Relaxed structures from a DFT study of N2 adsorbed on Mo(321)

They can include metastable forms and reference structures, such as a clean host or a free molecule. Learned potentials proposed many of the starting structures, and made any amorphous part.

A slab (Mo66N2), relaxed in rev-vdW-DF2 with the first 30 atoms held:
68
Lattice="9.9571 0 0 -1.9914 11.1768 0 0 0 22.5" pbc="T T F"
Mo 0 0 6
Mo 7.966 1.863 6
Mo 5.974 3.726 6
Mo 3.983 5.588 6
Mo 1.991 7.451 6
Mo 0 9.314 6
Mo 2.987 0.532 6.841
Mo 0.996 2.395 6.841
Mo 8.961 4.258 6.841
Mo 6.97 6.121 6.841
Mo 4.978 7.983 6.841
Mo 2.987 9.846 6.841
Mo 5.974 1.065 7.683
Mo 3.983 2.927 7.683
Mo 1.991 4.79 7.683
Mo 0 6.653 7.683
Mo 7.966 8.516 7.683
Mo 5.974 10.379 7.683
Mo 8.961 1.597 8.525
Mo 6.97 3.46 8.525
Mo 4.978 5.322 8.525
Mo 2.987 7.185 8.525
Mo 0.996 9.048 8.525
Mo -0.996 10.911 8.525
Mo 3.983 0.266 9.366
Mo 1.991 2.129 9.366
Mo 0 3.992 9.366
Mo 7.966 5.854 9.366
Mo 5.974 7.717 9.366
Mo 3.983 9.58 9.366
Mo 6.984 0.793 10.191
Mo 4.988 2.653 10.171
Mo 2.999 4.521 10.226
Mo 1.017 6.385 10.224
Mo -0.97 8.24 10.221
Mo 7.001 10.096 10.209
Mo 0.054 1.317 11.071
Mo 8.017 3.162 11.068
Mo 6.012 5.018 11.081
Mo 4.025 6.892 11.07
Mo 2.035 8.754 11.082
Mo 0.054 10.623 11.089
Mo 3.032 1.866 11.903
Mo 1.039 3.706 11.894
Mo -0.97 5.535 11.932
Mo 7.014 7.418 11.916
Mo 5.015 9.274 11.906
Mo 3.027 11.154 11.904
Mo 8.062 0.443 12.705
Mo 6.004 2.37 12.677
Mo 3.996 4.265 12.746
Mo 1.996 6.133 12.792
Mo 0.029 7.966 12.78
Mo 8.029 9.818 12.778
Mo 0.967 1.092 13.503
Mo 4.955 6.652 13.493
Mo 2.979 8.524 13.492
Mo 1.03 10.431 13.506
Mo 8.836 2.86 13.59
Mo 6.893 4.828 13.589
Mo 1.935 3.432 14.223
Mo -0.042 5.292 14.219
Mo 7.956 7.166 14.24
Mo 5.96 9.037 14.223
Mo 4.099 11.026 14.206
Mo 3.903 1.718 14.282
N 6.941 2.881 14.514
N 5.994 1.888 14.758

A slab (Mo66N2), relaxed in rev-vdW-DF2 with the first 30 atoms held:
68
Lattice="9.9571 0 0 -1.9914 11.1768 0 0 0 22.5" pbc="T T F"
Mo 0 0 6
Mo 7.966 1.863 6
Mo 5.974 3.726 6
Mo 3.983 5.588 6
Mo 1.991 7.451 6
Mo 0 9.314 6
Mo 2.987 0.532 6.841
Mo 0.996 2.395 6.841
Mo 8.961 4.258 6.841
Mo 6.97 6.121 6.841
Mo 4.978 7.983 6.841
Mo 2.987 9.846 6.841
Mo 5.974 1.065 7.683
Mo 3.983 2.927 7.683
Mo 1.991 4.79 7.683
Mo 0 6.653 7.683
Mo 7.966 8.516 7.683
Mo 5.974 10.379 7.683
Mo 8.961 1.597 8.525
Mo 6.97 3.46 8.525
Mo 4.978 5.322 8.525
Mo 2.987 7.185 8.525
Mo 0.996 9.048 8.525
Mo -0.996 10.911 8.525
Mo 3.983 0.266 9.366
Mo 1.991 2.129 9.366
Mo 0 3.992 9.366
Mo 7.966 5.854 9.366
Mo 5.974 7.717 9.366
Mo 3.983 9.58 9.366
Mo 6.995 0.791 10.219
Mo 4.998 2.644 10.203
Mo 3.004 4.516 10.208
Mo 1.014 6.369 10.23
Mo -0.974 8.241 10.212
Mo 6.996 10.107 10.216
Mo 7.999 3.167 11.045
Mo 0.043 1.311 11.094
Mo 6.016 5.029 11.07
Mo 4.017 6.9 11.066
Mo 2.023 8.747 11.072
Mo 0.039 10.626 11.072
Mo 3.031 1.855 11.929
Mo 1.041 3.712 11.923
Mo -0.98 5.56 11.922
Mo 7.01 7.437 11.9
Mo 5.01 9.279 11.897
Mo 3.021 11.142 11.904
Mo 7.978 0.502 12.747
Mo 4.069 4.27 12.735
Mo 6.017 2.373 12.763
Mo 2 6.08 12.811
Mo 0.02 7.971 12.774
Mo 7.989 9.843 12.767
Mo 8.878 2.923 13.496
Mo 6.943 4.839 13.472
Mo 4.935 6.686 13.493
Mo 2.941 8.51 13.49
Mo 0.983 10.4 13.488
Mo 0.995 1.036 13.556
Mo 4.032 1.602 14.228
Mo 2.075 3.455 14.225
Mo 7.954 7.207 14.249
Mo 5.941 9.011 14.211
Mo 3.97 10.87 14.208
Mo -0.093 5.414 14.316
N 0.403 2.347 15.076
N 0.131 3.61 15.266

A slab (Mo66N2), relaxed in rev-vdW-DF2 with the first 30 atoms held:
68
Lattice="9.9571 0 0 -1.9914 11.1768 0 0 0 22.5" pbc="T T F"
Mo 0 0 6
Mo 7.966 1.863 6
Mo 5.974 3.726 6
Mo 3.983 5.588 6
Mo 1.991 7.451 6
Mo 0 9.314 6
Mo 2.987 0.532 6.841
Mo 0.996 2.395 6.841
Mo 8.961 4.258 6.841
Mo 6.97 6.121 6.841
Mo 4.978 7.983 6.841
Mo 2.987 9.846 6.841
Mo 5.974 1.065 7.683
Mo 3.983 2.927 7.683
Mo 1.991 4.79 7.683
Mo 0 6.653 7.683
Mo 7.966 8.516 7.683
Mo 5.974 10.379 7.683
Mo 8.961 1.597 8.525
Mo 6.97 3.46 8.525
Mo 4.978 5.322 8.525
Mo 2.987 7.185 8.525
Mo 0.996 9.048 8.525
Mo -0.996 10.911 8.525
Mo 3.983 0.266 9.366
Mo 1.991 2.129 9.366
Mo 0 3.992 9.366
Mo 7.966 5.854 9.366
Mo 5.974 7.717 9.366
Mo 3.983 9.58 9.366
Mo 6.979 0.79 10.171
Mo 4.991 2.659 10.226
Mo 3.009 4.523 10.224
Mo 1.022 6.377 10.221
Mo -0.965 8.233 10.209
Mo 6.984 10.107 10.191
Mo 0.052 1.299 11.068
Mo 8.004 3.156 11.081
Mo 6.016 5.029 11.07
Mo 4.027 6.891 11.082
Mo 2.046 8.76 11.089
Mo 0.054 10.632 11.072
Mo 5.023 0.003 11.903
Mo 3.031 1.844 11.895
Mo 1.022 3.672 11.932
Mo -0.951 5.555 11.916
Mo 7.007 7.411 11.906
Mo 5.018 9.291 11.904
Mo 7.995 0.507 12.677
Mo 5.987 2.402 12.746
Mo 8.062 9.757 12.705
Mo 3.988 4.27 12.793
Mo 2.02 6.103 12.78
Mo 0.064 7.955 12.778
Mo 6.947 4.789 13.494
Mo 4.97 6.661 13.492
Mo 3.022 8.568 13.506
Mo 0.967 10.406 13.503
Mo 0.87 0.997 13.591
Mo 8.884 2.965 13.589
Mo 3.927 1.57 14.223
Mo 1.949 3.429 14.219
Mo -0.01 5.303 14.24
Mo 7.951 7.174 14.224
Mo 6.09 9.163 14.206
Mo 3.903 11.032 14.283
N 8.932 1.018 14.514
N 7.986 0.025 14.758
